Relaxed structures from a DFT study of the reaction Si-H + H2 → Si-H + H2 of one molecule with one Si-H bond in hydrogenated amorphous silicon nitride (SiN:H) with 20% H (modelled as Si44N62H26)

They can include metastable forms, forms that only their symmetry keeps from distorting, and reference structures, such as a clean host or a free molecule. Many lattices were held, and may come from another functional. Learned potentials proposed many of the starting structures, and made any amorphous part.

A cell of the film with the gas or its products, at a minimum along the reaction's path (28 H, 62 N and 44 Si atoms), relaxed in r2SCAN+rVV10:
134
Lattice="11.4759 -0.229 0.0506 -0.2291 11.1888 0.0693 0.0506 0.0698 11.2441" pbc="T T T"
N 1.032 3.884 0.092
Si 1.304 8.38 0.101
N 10.564 1.625 0.315
H 2.957 1.702 0.306
H 9.466 5.015 0.293
H 5.962 4.119 0.369
Si 6.849 8.415 0.36
N 8.311 9.367 0.359
N 1.145 6.731 0.54
H 0.204 9.204 0.642
N 5.582 9.599 0.565
H 6.603 4.242 0.739
N 2.843 8.92 0.72
N 9.861 4.217 0.805
N 2.638 1.863 1.259
H 6.178 6.533 1.464
Si 1.551 3.182 1.556
H 5.07 1.084 1.728
N 6.66 7.395 1.704
Si 10.427 1.192 1.939
Si 8.827 9.679 2.047
Si 1.267 6.227 2.175
N 4.688 0.309 2.279
Si 5.524 10.088 2.277
N 2.003 4.648 2.39
Si 9.916 4.827 2.419
N 10.31 10.624 2.357
Si 2.974 0.717 2.51
H 9.112 1.563 2.516
N 0.24 2.375 2.516
Si 2.869 8.946 2.459
N 8.32 5.543 2.73
N 11.108 6.098 2.768
N 9.106 8.166 2.792
N 1.851 10.379 2.812
H 4.898 6.259 2.933
Si 7.763 7.136 2.947
N 7.23 10.16 2.89
N 2.241 7.406 2.993
H 2.755 4.613 3.075
N 4.526 8.92 3.104
Si 0.175 10.395 3.461
Si 10.352 7.37 3.685
N 2.492 1.783 3.817
Si 5.179 7.416 3.814
N 9.764 3.947 3.972
Si 0.814 2.002 4.058
H 4.746 0.745 4.274
Si 8.564 5.127 4.357
N 6.819 7.314 4.44
N 11.211 8.694 4.383
H 7.311 1.65 4.522
Si 2.579 7.195 4.647
Si 7.456 10.572 4.616
N 0.398 0.418 4.654
N 6.866 0.813 4.89
N 9.526 6.491 4.924
N 9.249 -0.099 4.997
H 9.754 10.395 5.075
N 4.409 0.748 5.239
H 7.441 4.744 5.184
H 5.453 4.79 5.216
N 4.202 7.044 5.168
N 0.494 3.217 5.273
N 1.789 5.832 5.331
Si 3.082 1.697 5.41
N 2.103 8.676 5.377
Si 10.31 3.538 5.545
N 3.308 3.359 5.825
Si 1.802 4.188 5.846
Si 0.496 8.775 5.907
H 2.792 9.033 6.032
N 7.036 9.514 5.977
N 8.951 2.608 6.119
Si 7.134 7.803 6.14
Si 5.761 1.078 6.179
Si 4.856 3.976 6.289
Si 0.605 0.347 6.385
Si 9.239 0.938 6.369
Si 9.945 6.38 6.562
N 2.067 1.14 6.664
N 6.016 2.739 6.656
Si 4.373 6.765 6.847
N 0.002 7.367 6.81
N 10.356 4.704 6.905
Si 1.427 6.436 6.911
Si 7.656 3.256 7.138
N 8.482 7.128 7.091
N 0.386 9.946 7.105
N 10.737 0.827 7.198
H 7.541 4.721 7.153
N 5.827 7.522 7.361
N 5.53 -0.045 7.527
N 7.993 0.584 7.474
N 4.356 5.129 7.494
N 2.833 7.279 7.51
Si 6.838 10.347 7.505
H 2.291 1.425 7.614
N 1.461 4.728 7.558
H 8.254 7.137 8.085
Si 11.233 4.218 8.374
Si 3.023 4.76 8.558
H 4.382 1.922 8.707
N 8.008 2.877 8.786
Si 0.257 9.689 8.834
Si 10.822 1.006 8.906
N 7.214 9.417 8.919
Si 6.004 8.112 8.989
Si 5.073 0.668 9.051
Si 7.951 1.213 9.099
H 3.151 3.417 9.13
N 10.954 2.712 9.204
Si 2.851 7.612 9.171
N 0.635 0.154 9.336
N 10.156 8.924 9.405
H 7.721 3.541 9.497
H 10.09 7.912 9.538
N 4.361 8.361 9.606
N 1.465 8.616 9.605
N 9.334 0.323 9.651
N 11.237 5.219 9.71
N 2.647 5.938 9.752
Si 8.757 9.807 9.917
H 2.802 11.077 9.854
N 6.526 0.89 9.975
N 3.771 11.025 10.175
H 0.797 0.251 10.343
N 6.808 7.329 10.292
Si 1.164 5.551 10.622
H 6.427 6.442 10.617
H 6.569 0.238 10.762
Si 10.936 3.304 10.92
Si 4.155 9.52 10.923
H 9.921 1.174 11.009

A cell of the film with the gas or its products, at a minimum along the reaction's path (28 H, 62 N and 44 Si atoms), relaxed in r2SCAN+rVV10:
134
Lattice="11.4759 -0.229 0.0506 -0.2291 11.1888 0.0693 0.0506 0.0698 11.2441" pbc="T T T"
N 1.033 3.901 0.059
Si 1.308 8.396 0.067
N 10.574 1.634 0.279
H 2.962 1.719 0.27
H 9.427 5 0.264
Si 6.854 8.431 0.325
N 8.316 9.381 0.324
N 1.148 6.748 0.506
N 5.587 9.614 0.53
H 0.208 9.221 0.607
N 2.848 8.935 0.686
N 9.862 4.224 0.773
N 2.639 1.876 1.222
H 6.169 6.557 1.438
Si 1.555 3.198 1.521
H 5.064 1.087 1.672
N 6.665 7.412 1.671
Si 10.432 1.205 1.903
Si 8.832 9.693 2.013
Si 1.272 6.242 2.14
N 4.689 0.321 2.238
Si 5.528 10.102 2.242
N 10.315 10.638 2.322
N 2.009 4.663 2.355
Si 9.92 4.84 2.384
Si 2.873 8.962 2.425
Si 2.976 0.731 2.472
H 9.116 1.575 2.478
N 0.243 2.39 2.481
H 6.304 3.503 2.731
N 8.324 5.557 2.696
N 11.113 6.111 2.734
N 9.111 8.18 2.758
N 1.854 10.394 2.778
H 4.9 6.277 2.899
Si 7.767 7.149 2.913
N 7.235 10.174 2.855
H 5.805 3.014 2.999
H 2.76 4.628 3.04
N 2.246 7.422 2.959
N 4.53 8.935 3.072
Si 0.179 10.409 3.426
Si 10.357 7.384 3.65
N 2.497 1.799 3.78
Si 5.183 7.431 3.782
N 9.769 3.962 3.938
Si 0.818 2.017 4.022
H 4.749 0.752 4.238
Si 8.57 5.142 4.323
N 11.216 8.708 4.349
N 6.822 7.326 4.406
H 7.284 1.658 4.459
N 0.404 0.434 4.62
Si 2.583 7.211 4.614
Si 7.463 10.582 4.582
N 6.871 0.819 4.859
N 9.53 6.506 4.89
N 9.256 -0.089 4.962
H 9.76 10.403 5.043
H 7.446 4.758 5.149
N 4.205 7.058 5.135
N 4.413 0.766 5.203
N 0.5 3.232 5.237
H 5.465 4.818 5.199
N 1.792 5.848 5.297
N 2.108 8.692 5.342
Si 3.086 1.716 5.373
Si 10.315 3.552 5.51
N 3.315 3.377 5.785
Si 1.807 4.204 5.811
Si 0.501 8.79 5.872
N 7.043 9.525 5.943
H 2.796 9.048 5.998
Si 5.765 1.091 6.144
N 8.956 2.621 6.082
Si 7.138 7.814 6.107
Si 9.243 0.951 6.332
Si 4.862 3.993 6.258
Si 0.611 0.363 6.35
Si 9.949 6.394 6.528
N 2.072 1.159 6.628
N 6.02 2.752 6.619
Si 4.376 6.778 6.814
N 0.006 7.383 6.776
N 10.36 4.717 6.87
Si 1.431 6.451 6.877
Si 7.662 3.268 7.099
H 7.546 4.732 7.117
N 8.485 7.138 7.057
N 0.392 9.962 7.07
N 10.741 0.842 7.162
N 5.831 7.535 7.327
N 7.997 0.596 7.438
N 5.535 -0.034 7.491
N 1.465 4.741 7.523
N 4.358 5.142 7.465
N 2.836 7.294 7.476
Si 6.844 10.359 7.47
H 2.296 1.446 7.578
H 8.255 7.141 8.051
Si 11.237 4.233 8.34
Si 3.024 4.774 8.526
H 4.385 1.934 8.668
N 8.014 2.889 8.747
Si 0.262 9.704 8.799
Si 10.826 1.021 8.871
N 7.219 9.429 8.885
Si 5.077 0.681 9.015
Si 6.007 8.127 8.954
Si 7.956 1.226 9.063
H 3.151 3.431 9.1
Si 2.854 7.626 9.137
N 10.957 2.727 9.17
N 0.64 0.17 9.301
N 10.162 8.939 9.37
H 7.731 3.555 9.458
H 10.097 7.926 9.502
N 9.338 0.337 9.615
N 4.365 8.374 9.572
N 1.469 8.632 9.572
N 11.24 5.237 9.674
N 2.648 5.953 9.719
H 2.806 11.093 9.82
N 6.53 0.905 9.938
Si 8.763 9.821 9.882
N 3.775 11.039 10.14
H 0.801 0.268 10.307
N 6.81 7.343 10.258
Si 1.164 5.568 10.588
H 6.414 6.463 10.584
H 6.573 0.253 10.726
Si 10.94 3.316 10.886
Si 4.159 9.534 10.889
H 9.929 1.184 10.974

A cell of the film after the reaction, with the volatile product taken out (26 H, 62 N and 44 Si atoms), relaxed in r2SCAN+rVV10:
132
Lattice="11.4759 -0.229 0.0506 -0.2291 11.1888 0.0693 0.0506 0.0698 11.2441" pbc="T T T"
N 1.035 3.9 0.058
Si 1.308 8.396 0.066
N 10.575 1.634 0.278
H 2.961 1.718 0.272
H 9.428 4.999 0.263
Si 6.854 8.431 0.326
N 8.316 9.382 0.324
N 1.148 6.747 0.505
N 5.586 9.615 0.53
H 0.208 9.221 0.606
N 2.847 8.935 0.686
N 9.865 4.224 0.773
N 2.641 1.877 1.224
H 6.172 6.556 1.437
Si 1.554 3.198 1.521
H 5.07 1.096 1.687
N 6.664 7.413 1.671
Si 10.433 1.205 1.903
Si 8.832 9.694 2.013
Si 1.271 6.242 2.14
N 4.691 0.323 2.244
Si 5.528 10.103 2.242
N 10.315 10.638 2.322
N 2.006 4.663 2.356
Si 9.92 4.841 2.383
Si 2.873 8.961 2.425
Si 2.977 0.731 2.475
H 9.116 1.576 2.476
N 0.243 2.39 2.482
N 8.325 5.559 2.695
N 11.112 6.113 2.733
N 9.11 8.181 2.758
N 1.855 10.394 2.778
H 4.902 6.276 2.899
Si 7.768 7.149 2.913
N 7.235 10.175 2.854
H 2.755 4.627 3.044
N 2.246 7.421 2.959
N 4.53 8.935 3.071
Si 0.179 10.409 3.426
Si 10.356 7.384 3.65
N 2.496 1.799 3.782
Si 5.183 7.431 3.781
N 9.769 3.962 3.937
Si 0.817 2.017 4.023
H 4.749 0.759 4.239
Si 8.57 5.142 4.321
N 11.216 8.708 4.349
N 6.822 7.327 4.406
H 7.291 1.661 4.465
N 0.403 0.433 4.62
Si 2.583 7.21 4.613
Si 7.462 10.583 4.582
N 6.87 0.821 4.858
N 9.53 6.506 4.89
N 9.255 -0.088 4.961
H 9.759 10.404 5.043
H 7.446 4.758 5.148
N 4.206 7.057 5.134
N 4.412 0.764 5.204
N 0.499 3.231 5.237
H 5.46 4.807 5.188
N 1.792 5.847 5.296
N 2.108 8.691 5.342
Si 3.085 1.714 5.375
Si 10.314 3.553 5.509
N 3.313 3.375 5.788
Si 1.806 4.203 5.811
Si 0.501 8.789 5.872
N 7.042 9.526 5.943
H 2.796 9.048 5.998
Si 5.765 1.09 6.145
N 8.955 2.621 6.081
Si 7.139 7.815 6.106
Si 9.243 0.951 6.332
Si 4.86 3.99 6.257
Si 0.61 0.362 6.35
Si 9.949 6.394 6.528
N 2.071 1.157 6.63
N 6.02 2.751 6.62
Si 4.376 6.778 6.813
N 0.006 7.382 6.776
N 10.36 4.717 6.87
Si 1.431 6.45 6.877
Si 7.661 3.268 7.099
H 7.545 4.732 7.116
N 8.485 7.139 7.057
N 0.39 9.961 7.07
N 10.741 0.842 7.162
N 5.831 7.536 7.327
N 7.997 0.596 7.438
N 5.535 -0.034 7.491
N 1.465 4.742 7.523
N 4.359 5.142 7.462
N 2.836 7.294 7.475
Si 6.843 10.359 7.469
H 2.294 1.443 7.579
H 8.256 7.143 8.051
Si 11.237 4.233 8.339
Si 3.025 4.774 8.524
H 4.385 1.934 8.668
N 8.015 2.889 8.747
Si 0.262 9.704 8.799
Si 10.826 1.021 8.87
N 7.219 9.43 8.885
Si 5.077 0.681 9.015
Si 6.007 8.127 8.954
Si 7.956 1.226 9.063
H 3.152 3.431 9.098
Si 2.854 7.626 9.137
N 10.957 2.727 9.17
N 0.639 0.17 9.3
N 10.161 8.939 9.37
H 7.735 3.556 9.458
H 10.096 7.926 9.502
N 9.338 0.337 9.615
N 4.365 8.374 9.572
N 1.469 8.632 9.571
N 11.24 5.237 9.673
N 2.649 5.953 9.718
H 2.805 11.093 9.82
N 6.53 0.905 9.938
Si 8.763 9.821 9.882
N 3.775 11.039 10.14
H 0.801 0.267 10.307
N 6.81 7.343 10.259
Si 1.164 5.567 10.587
H 6.414 6.463 10.585
H 6.573 0.252 10.725
Si 10.941 3.315 10.886
Si 4.158 9.535 10.889
H 9.931 1.184 10.973

A cell of the film with the gas or its products, at a minimum along the reaction's path (28 H, 62 N and 44 Si atoms), relaxed in r2SCAN+rVV10:
134
Lattice="10.9457 0.0126 0.1342 0.0137 10.8447 -0.291 0.1327 -0.2902 11.6509" pbc="T T T"
Si 2.052 7.388 -0.046
N 9.899 9.178 0.005
Si 4.753 0.735 0.073
N 4.478 3.995 0.249
N 3.549 6.431 0.189
N 9.44 6.419 0.325
N 6.505 6.538 0.38
H 1.931 2.768 0.518
N 0.95 3.094 0.457
Si 6.117 3.321 0.538
H 8.004 10.822 0.669
Si 7.94 5.635 0.787
Si 0.075 1.688 1.012
Si 10.16 7.845 1.093
N 5.035 8.688 1.189
N 1.177 0.336 1.264
N 0.963 7.51 1.284
Si 3.806 5.222 1.395
H 1.74 4.231 1.604
N 4.646 0.568 1.784
Si 5.859 7.309 1.792
H 3.196 2.624 1.962
N 2.399 4.763 2.206
N 5.834 3.188 2.321
H 9.416 7.971 2.34
Si 4.427 9.896 2.285
H 9.078 2.119 2.397
H 7.481 8.768 2.376
N 7.734 5.272 2.479
N 5.027 5.887 2.495
N 10.079 2.04 2.589
Si 4.413 2.121 2.571
N 2.792 9.474 2.604
Si 1.5 10.618 2.551
Si 1.609 8.145 2.781
N 6.943 8.076 2.91
H 8.572 4.979 2.98
Si 6.199 4.728 3.123
N 0.415 9.362 3.064
H 0.171 5.016 3.514
Si 1.652 5.113 3.684
N 1.262 1.154 3.828
N 5.206 10.089 3.836
N 1.989 6.859 3.907
Si 10.481 1.437 4.168
N 3.975 1.808 4.214
H 9.411 7.463 4.24
Si 6.245 8.802 4.306
N 9.321 0.116 4.438
Si 10.367 9.585 4.515
H 4.726 7.061 4.551
H 2.162 7.215 4.847
Si 2.345 2.093 4.856
N 2.041 3.853 4.89
N 6.236 4.654 4.876
Si 5.157 0.789 4.955
N 6.717 1.523 4.969
N 9.666 8.114 4.982
N 5.518 7.436 5.087
N 7.332 9.509 5.407
Si 7.925 0.305 5.488
H 8.856 4.279 5.46
Si 6.761 3.164 5.675
H 1.465 4.006 5.726
N 10.666 1.998 5.818
N 8.418 3.446 5.834
N 0.288 10.029 5.786
Si 6.333 6.157 5.902
H 3.062 9.615 5.918
Si 8.419 8.316 6.14
H 0.513 7.273 6.331
N 2.122 1.283 6.459
N 7.897 6.715 6.516
H 0.334 9.299 6.49
N 4.728 0.764 6.591
Si 0.485 0.761 6.682
Si 9.348 2.405 6.795
H 5.304 8.856 6.821
Si 3.231 0.048 6.929
H 1.004 7.284 6.898
N 8.428 0.902 7.037
H 9.929 5.208 7
H 2.986 6.326 7.249
N 6.073 3.159 7.303
N 5.586 5.897 7.415
N 8.931 9.035 7.591
Si 8.872 5.88 7.795
N 5.201 8.699 7.82
Si 5.248 1.786 7.908
H 9.864 3.042 7.996
H 1.031 5.236 8.044
N 3.123 6.608 8.224
Si 9.001 -0.165 8.317
Si 6.243 4.604 8.311
N 10.594 0.513 8.376
Si 4.781 7.136 8.36
H 8.565 8.536 8.404
H 7.765 2.379 8.482
N 3.337 -0.164 8.635
N 6.073 0.565 8.788
N 7.911 4.83 8.775
H 10.293 7.512 8.789
Si 5.006 10.102 8.769
N 4.092 2.397 9.09
Si 1.968 5.684 9.095
N 9.702 6.73 9.06
H 1.523 9.554 9.183
N 8.005 2.3 9.464
Si 2.939 1.232 9.574
N 1.354 1.907 9.575
N 5.334 4.701 9.742
N 8.359 10.533 9.708
Si 0.225 0.66 9.821
N 1.065 10.058 9.941
N 2.399 4.292 10.048
N 5.132 7.339 10.024
Si 7.151 0.954 10.051
Si 8.578 3.755 10.056
Si 4.032 3.713 10.187
N 10.345 4.158 10.222
N 1.091 6.549 10.338
Si 0.971 3.345 10.441
Si 10.396 5.923 10.447
N 5.267 9.906 10.48
Si 5.303 5.949 10.94
H 10.84 8.947 11.01
N 3.266 0.729 11.19
Si 4.625 8.507 11.178
N 2.898 8.668 11.276
Si 2.165 10.235 11.263
Si 9.153 10.33 11.262
N 10.213 0.897 11.422
N 6.23 1.49 11.428
N 7.759 3.847 11.617

A cell of the film with the gas or its products, at a minimum along the reaction's path (28 H, 62 N and 44 Si atoms), relaxed in r2SCAN+rVV10:
134
Lattice="10.9457 0.0126 0.1342 0.0137 10.8447 -0.291 0.1327 -0.2902 11.6509" pbc="T T T"
N 7.636 4.188 0.035
Si 2.06 7.43 0.023
Si 4.775 0.775 0.141
N 9.925 9.246 0.084
N 4.475 4.038 0.315
N 3.544 6.465 0.264
N 9.417 6.509 0.359
N 6.493 6.575 0.448
H 1.989 2.759 0.54
N 1.015 3.107 0.51
Si 6.122 3.37 0.604
Si 7.935 5.692 0.848
H 8.012 0.043 1.033
Si 0.121 1.716 1.077
Si 10.169 7.903 1.158
N 1.211 0.364 1.337
N 5.05 8.726 1.256
N 0.972 7.548 1.356
Si 3.792 5.257 1.473
H 1.741 4.241 1.716
H 10.332 4.929 1.761
N 4.665 0.608 1.851
Si 5.859 7.342 1.865
H 3.211 2.666 2.047
H 10.244 4.314 2.168
N 2.384 4.81 2.304
N 5.845 3.233 2.386
H 9.431 8.015 2.412
H 7.484 8.803 2.435
Si 4.451 9.934 2.353
H 9.119 2.122 2.466
N 7.717 5.339 2.542
Si 4.433 2.158 2.641
N 5.017 5.924 2.569
Si 1.53 10.649 2.626
N 10.12 2.042 2.66
N 2.819 9.505 2.673
Si 1.638 8.176 2.854
N 6.953 8.11 2.974
H 8.553 5.107 3.071
N 0.447 9.393 3.145
Si 6.198 4.773 3.192
H 0.22 5.082 3.813
Si 1.702 5.157 3.822
N 1.3 1.183 3.906
N 5.233 10.126 3.903
N 2.045 6.91 3.999
Si 10.519 1.456 4.247
N 4.01 1.837 4.284
H 9.467 7.477 4.34
Si 6.266 8.836 4.373
N 9.358 0.138 4.523
H 4.72 7.118 4.645
Si 10.406 9.607 4.604
Si 2.389 2.119 4.94
N 6.256 4.69 4.944
H 2.15 7.301 4.937
Si 5.191 0.822 5.024
N 6.75 1.557 5.035
N 2.121 3.878 5
N 9.706 8.138 5.077
N 5.534 7.475 5.158
H 8.89 4.309 5.525
N 7.358 9.541 5.473
Si 7.955 0.337 5.559
Si 6.79 3.2 5.741
H 1.541 4.023 5.835
N 10.701 2.023 5.895
N 8.449 3.477 5.897
N 0.338 10.041 5.875
Si 6.344 6.194 5.97
H 3.112 9.637 5.986
Si 8.441 8.349 6.212
N 2.156 1.303 6.535
N 7.908 6.75 6.58
H 0.308 9.326 6.597
N 4.761 0.798 6.66
Si 0.518 0.783 6.761
Si 9.377 2.437 6.863
H 5.379 8.901 6.899
Si 3.268 0.07 6.999
N 8.451 0.939 7.109
H 9.945 5.245 7.051
H 2.949 6.47 7.299
N 6.101 3.199 7.371
N 5.596 5.935 7.484
N 8.942 9.078 7.664
Si 8.89 5.915 7.849
N 5.243 8.741 7.893
Si 5.273 1.826 7.974
H 9.888 3.08 8.065
H 1.037 5.328 8.082
N 3.123 6.694 8.282
Si 9.017 -0.124 8.393
N 10.613 0.547 8.447
Si 6.261 4.646 8.38
Si 4.793 7.182 8.423
H 8.605 8.567 8.482
H 7.79 2.427 8.553
N 3.367 -0.134 8.705
N 7.93 4.876 8.844
H 10.344 7.535 8.814
Si 5.037 10.141 8.842
N 6.098 0.608 8.86
Si 1.976 5.75 9.145
N 9.732 6.773 9.099
N 4.111 2.435 9.152
H 1.544 9.59 9.254
N 8.028 2.347 9.536
Si 2.962 1.268 9.635
N 1.378 1.949 9.632
N 5.348 4.738 9.81
N 8.379 10.583 9.784
Si 0.251 0.703 9.889
N 1.09 10.101 10.009
Si 7.172 1.004 10.123
Si 8.595 3.803 10.13
N 2.412 4.347 10.085
N 5.127 7.372 10.092
Si 4.041 3.756 10.243
N 10.364 4.208 10.306
N 1.1 6.599 10.403
Si 0.996 3.389 10.503
Si 10.405 5.98 10.504
N 5.292 9.943 10.553
Si 5.296 5.983 11.011
H 10.867 9.016 11.09
Si 4.641 8.546 11.246
N 3.289 0.767 11.253
N 2.916 8.706 11.346
Si 2.193 10.272 11.33
Si 9.175 10.389 11.337
N 10.244 0.945 11.491
N 6.245 1.538 11.496

A cell of the film with the gas or its products, at a minimum along the reaction's path (28 H, 62 N and 44 Si atoms), relaxed in r2SCAN+rVV10:
134
Lattice="11.4759 -0.229 0.0506 -0.2291 11.1888 0.0693 0.0506 0.0698 11.2441" pbc="T T T"
N 0.867 3.985 0.071
H 2.896 1.78 0.232
N 10.517 1.566 0.265
H 5.488 3.906 0.269
Si 6.792 8.46 0.29
N 8.252 9.416 0.292
N 1.081 6.805 0.47
N 5.525 9.647 0.497
H 0.15 9.287 0.569
H 8.738 3.967 0.669
N 2.787 8.977 0.658
N 9.74 4.14 0.786
N 2.554 1.926 1.179
H 6.073 6.601 1.4
Si 1.465 3.244 1.499
H 4.999 1.125 1.631
N 6.597 7.439 1.633
Si 10.363 1.208 1.906
Si 8.76 9.712 1.985
Si 1.212 6.283 2.096
N 4.618 0.359 2.194
Si 5.46 10.136 2.208
N 1.945 4.703 2.319
Si 9.852 4.879 2.344
N 10.24 10.652 2.318
Si 2.904 0.772 2.429
Si 2.807 8.998 2.397
H 9.044 1.604 2.457
N 0.176 2.403 2.461
N 8.245 5.563 2.663
N 11.043 6.135 2.674
N 9.037 8.194 2.721
N 1.786 10.431 2.742
N 7.169 10.206 2.824
H 4.828 6.314 2.869
Si 7.693 7.162 2.876
N 2.176 7.457 2.932
H 2.704 4.667 2.996
N 4.464 8.971 3.042
Si 0.117 10.433 3.402
Si 10.288 7.407 3.61
N 2.434 1.831 3.746
Si 5.111 7.466 3.756
N 9.715 3.998 3.913
Si 0.757 2.043 4
H 4.69 0.793 4.197
Si 8.508 5.162 4.295
N 11.153 8.728 4.311
N 6.753 7.353 4.371
H 7.278 1.696 4.475
N 0.341 0.459 4.595
Si 2.508 7.242 4.59
Si 7.397 10.616 4.551
N 6.81 0.861 4.82
N 9.191 -0.056 4.938
N 9.465 6.533 4.851
H 9.696 10.438 5.013
H 7.383 4.787 5.124
N 4.133 7.09 5.108
N 4.353 0.787 5.163
N 0.44 3.259 5.21
H 5.398 4.85 5.167
Si 3.029 1.742 5.337
N 1.723 5.877 5.275
N 2.041 8.731 5.312
Si 10.256 3.586 5.482
N 3.256 3.403 5.75
Si 1.748 4.231 5.785
Si 0.433 8.82 5.841
N 6.972 9.557 5.907
N 8.89 2.653 6.045
H 2.729 9.082 5.971
Si 5.702 1.126 6.105
Si 7.068 7.844 6.072
Si 4.795 4.025 6.229
Si 0.55 0.398 6.324
Si 9.184 0.988 6.304
Si 9.883 6.426 6.494
N 2.019 1.183 6.596
N 5.957 2.785 6.582
N -0.063 7.416 6.734
N 10.295 4.749 6.84
Si 4.303 6.807 6.788
Si 1.352 6.47 6.864
N 8.417 7.171 7.019
N 0.311 9.997 7.036
N 10.688 0.905 7.133
Si 7.597 3.301 7.061
H 7.482 4.765 7.091
N 5.76 7.568 7.294
N 7.938 0.626 7.406
N 4.291 5.17 7.438
Si 6.778 10.392 7.434
N 5.473 0.008 7.458
H 2.239 1.484 7.542
N 1.407 4.754 7.493
N 2.762 7.319 7.452
H 8.194 7.178 8.014
Si 11.165 4.307 8.328
Si 2.957 4.807 8.508
H 4.34 1.981 8.647
N 7.942 2.916 8.71
Si 10.761 1.076 8.839
Si 0.197 9.744 8.767
Si 5.94 8.158 8.921
N 7.152 9.465 8.852
Si 5.018 0.718 8.983
Si 7.89 1.254 9.029
H 3.085 3.463 9.086
Si 2.787 7.653 9.115
N 10.866 2.796 9.184
N 0.574 0.219 9.262
N 10.102 8.97 9.344
H 7.697 3.61 9.407
N 11.213 5.434 9.536
H 10.055 7.957 9.492
N 4.299 8.408 9.541
N 1.415 8.686 9.54
N 9.275 0.368 9.578
N 2.589 5.981 9.708
Si 8.7 9.847 9.847
H 2.748 11.117 9.775
N 6.47 0.936 9.915
N 3.714 11.075 10.106
N 6.75 7.38 10.22
H 0.751 0.313 10.266
Si 1.051 5.641 10.534
H 6.386 6.485 10.542
H 6.512 0.259 10.683
H 9.922 1.067 10.941
Si 10.832 3.245 10.926
Si 4.096 9.568 10.856
H 5.751 3.433 11.043
Si 1.295 8.522 11.277

A cell of the film with the gas or its products, at a minimum along the reaction's path (28 H, 62 N and 44 Si atoms), relaxed in r2SCAN+rVV10:
134
Lattice="11.4759 -0.229 0.0506 -0.2291 11.1888 0.0693 0.0506 0.0698 11.2441" pbc="T T T"
N 0.937 4.002 0.1
N 10.586 1.592 0.284
H 2.954 1.801 0.29
Si 6.842 8.484 0.313
N 8.303 9.436 0.315
N 1.141 6.823 0.493
N 5.578 9.673 0.52
H 0.2 9.299 0.593
H 8.806 3.982 0.696
N 2.839 9 0.676
N 9.807 4.159 0.816
N 2.637 1.967 1.24
H 6.125 6.621 1.422
Si 1.527 3.268 1.539
H 5.057 1.16 1.677
N 6.649 7.459 1.654
Si 10.423 1.233 1.925
Si 8.814 9.736 2.006
Si 1.266 6.308 2.121
N 4.678 0.386 2.23
Si 5.516 10.165 2.23
N 10.295 10.675 2.339
N 1.997 4.73 2.355
Si 9.911 4.901 2.371
Si 2.861 9.024 2.414
Si 2.966 0.799 2.474
H 9.101 1.63 2.467
N 0.234 2.423 2.491
N 8.302 5.584 2.687
N 11.098 6.159 2.697
N 9.09 8.216 2.739
N 7.225 10.234 2.845
N 1.843 10.457 2.767
H 4.881 6.339 2.887
Si 7.748 7.183 2.895
H 2.764 4.7 3.024
N 2.228 7.486 2.951
N 4.518 8.998 3.056
Si 0.173 10.455 3.424
Si 10.341 7.43 3.63
N 2.487 1.849 3.792
Si 5.168 7.496 3.767
N 9.771 4.021 3.941
Si 0.81 2.062 4.034
H 4.737 0.819 4.233
Si 8.563 5.185 4.32
N 11.206 8.749 4.328
N 6.808 7.381 4.389
H 7.334 1.73 4.503
N 0.395 0.475 4.623
Si 2.562 7.271 4.608
Si 7.452 10.653 4.569
N 6.859 0.895 4.838
N 9.521 6.556 4.874
N 9.243 -0.009 4.95
H 9.754 10.491 5.021
H 5.436 4.85 5.137
H 7.437 4.814 5.149
N 4.189 7.131 5.118
N 4.404 0.808 5.2
N 0.494 3.281 5.241
N 1.784 5.901 5.295
N 2.091 8.757 5.332
Si 3.079 1.759 5.384
Si 10.312 3.611 5.511
N 3.307 3.42 5.793
Si 1.804 4.254 5.811
Si 0.482 8.839 5.857
N 7.037 9.59 5.923
H 2.777 9.111 5.992
Si 5.758 1.155 6.132
N 8.942 2.686 6.077
Si 7.128 7.877 6.087
Si 4.852 4.055 6.233
Si 9.233 1.02 6.327
Si 0.597 0.413 6.354
Si 9.939 6.448 6.517
N 2.066 1.199 6.639
N 6.012 2.817 6.607
Si 4.364 6.858 6.793
N -0.006 7.435 6.757
N 10.357 4.773 6.868
Si 1.412 6.495 6.882
N 8.471 7.195 7.037
Si 7.649 3.333 7.093
H 7.537 4.798 7.121
N 0.346 10.009 7.054
N 10.735 0.926 7.155
N 5.817 7.617 7.308
N 7.988 0.655 7.428
N 4.367 5.227 7.423
N 5.529 0.031 7.48
N 1.476 4.781 7.52
N 2.819 7.35 7.469
Si 6.833 10.418 7.453
H 2.247 1.558 7.573
H 8.245 7.207 8.032
Si 11.229 4.321 8.353
Si 3.052 4.865 8.51
H 4.387 1.999 8.654
N 7.992 2.944 8.742
Si 0.22 9.734 8.781
Si 10.8 1.084 8.863
Si 5.99 8.193 8.938
N 7.203 9.494 8.873
Si 5.066 0.741 9.003
Si 7.933 1.28 9.055
H 3.293 3.549 9.075
Si 2.838 7.685 9.132
N 10.925 2.807 9.204
N 0.575 0.191 9.284
H 7.691 3.617 9.438
N 10.128 8.962 9.359
H 10.062 7.951 9.511
N 9.315 0.389 9.604
N 11.269 5.431 9.576
N 4.351 8.435 9.559
N 1.458 8.701 9.559
H 2.259 1.788 9.69
N 2.652 6.015 9.724
H 2.809 11.074 9.753
N 6.513 0.966 9.94
H 1.968 2.428 9.926
Si 8.744 9.866 9.868
N 3.764 11.088 10.12
N 6.792 7.407 10.24
H 0.766 0.283 10.285
Si 1.121 5.658 10.558
H 6.4 6.524 10.561
H 6.558 0.286 10.705
Si 10.896 3.276 10.944
Si 4.152 9.59 10.878
H 9.982 1.098 10.965
Si 1.347 8.539 11.297
